Relaxed surfaces of Th2C (P-3m1)

Miller indices refer to the conventional cell with roughly a = 3.7 Å, c = 6.1 Å. A slab's termination, or an adsorbate's site, needn't be the most stable one. Unless it was free, the lattice is the bulk crystal's, which may come from another functional.

A (0001) slab (4 C and 8 Th atoms), relaxed in r2SCAN:
12
Lattice="3.7277 0 0 0 6.4073 0 0 0 24.7891" pbc="T T F"
Th 1.864 1.02 7.841
Th 0 4.223 7.841
C 1.864 3.159 9.265
C 0 6.362 9.265
Th 0 2.092 10.724
Th 1.864 5.295 10.724
Th 1.864 1.134 14.065
Th 0 4.337 14.065
C 0 0.067 15.525
C 1.864 3.27 15.525
Th 0 2.206 16.948
Th 1.864 5.409 16.948

A (01-13) slab (14 C and 28 Th atoms), relaxed in r2SCAN:
42
Lattice="7.4128 0 0 1.7953 11.5046 0 0 0 27.3968" pbc="T T F"
Th 3.636 9.822 7.996
Th 7.342 9.822 7.996
C 1.791 8.15 8.612
C 5.498 8.15 8.612
Th 3.645 6.602 9.142
Th 7.352 6.602 9.142
Th 3.689 1.052 9.571
Th 7.395 1.052 9.571
C 3.634 10.889 10.194
C 7.341 10.889 10.194
Th 1.79 9.171 10.992
Th 5.497 9.171 10.992
Th 1.796 3.746 11.331
Th 5.502 3.746 11.331
C 3.655 2.074 11.925
C 7.361 2.074 11.925
Th 1.817 0.383 12.577
Th 5.524 0.383 12.577
Th 3.631 6.427 13.035
Th 7.338 6.427 13.035
C 1.783 4.745 13.698
C 5.489 4.745 13.698
Th 3.641 3.063 14.362
Th 7.347 3.063 14.362
Th 1.748 9.106 14.819
Th 5.455 9.106 14.819
C 3.617 7.416 15.472
C 7.324 7.416 15.472
Th 1.769 5.744 16.066
Th 5.476 5.744 16.066
Th 1.775 0.319 16.404
Th 5.481 0.319 16.404
C 1.726 10.106 17.202
C 5.433 10.106 17.202
Th 3.583 8.438 17.825
Th 7.289 8.438 17.825
Th 3.626 2.887 18.255
Th 7.333 2.887 18.255
C 1.774 1.339 18.785
C 5.481 1.339 18.785
Th 5.431 11.173 19.401
Th 9.138 11.173 19.401

A (01-12) slab (6 C and 12 Th atoms, net moment 0.7 μB), relaxed in r2SCAN:
18
Lattice="3.7277 0 0 0 8.9336 0 0 0 27.4123" pbc="T T F"
Th 0 4.057 7.97
C 1.864 2.273 8.254
Th 0 0.637 8.457
Th 1.864 6.352 10.078
C 0 4.555 10.334
Th 1.864 2.768 10.772
Th 0 8.672 12.254
C 1.864 6.92 12.602
Th 0 5.116 12.878
Th 1.864 2.016 14.535
C 0 0.212 14.81
Th 1.864 7.394 15.158
Th 0 4.364 16.641
C 1.864 2.577 17.078
Th 0 0.78 17.335
Th 1.864 6.495 18.956
C 0 4.859 19.158
Th 1.864 3.075 19.442

A (01-11) slab (8 C and 16 Th atoms), relaxed in r2SCAN:
24
Lattice="7.2626 0 0 1.907 7.1633 0 0 0 24.7649" pbc="T T F"
Th 2.191 1.32 8.001
Th 3.145 4.902 8.001
C 1.094 3.525 8.253
C 2.048 7.107 8.253
Th 6.16 2.189 8.451
Th 7.114 5.77 8.451
Th 1.343 3.463 10.807
Th 2.296 7.045 10.807
C 6.336 2.142 10.924
C 7.29 5.724 10.924
Th 4.143 0.804 11.191
Th 5.096 4.385 11.191
Th 6.549 2.068 13.574
Th 7.503 5.65 13.574
C 4.356 0.73 13.841
C 5.309 4.311 13.841
Th 3.04 2.99 13.958
Th 3.994 6.572 13.958
Th 4.532 0.683 16.314
Th 5.485 4.265 16.314
C 3.289 2.928 16.512
C 4.242 6.51 16.512
Th 1.238 1.551 16.764
Th 2.192 5.133 16.764
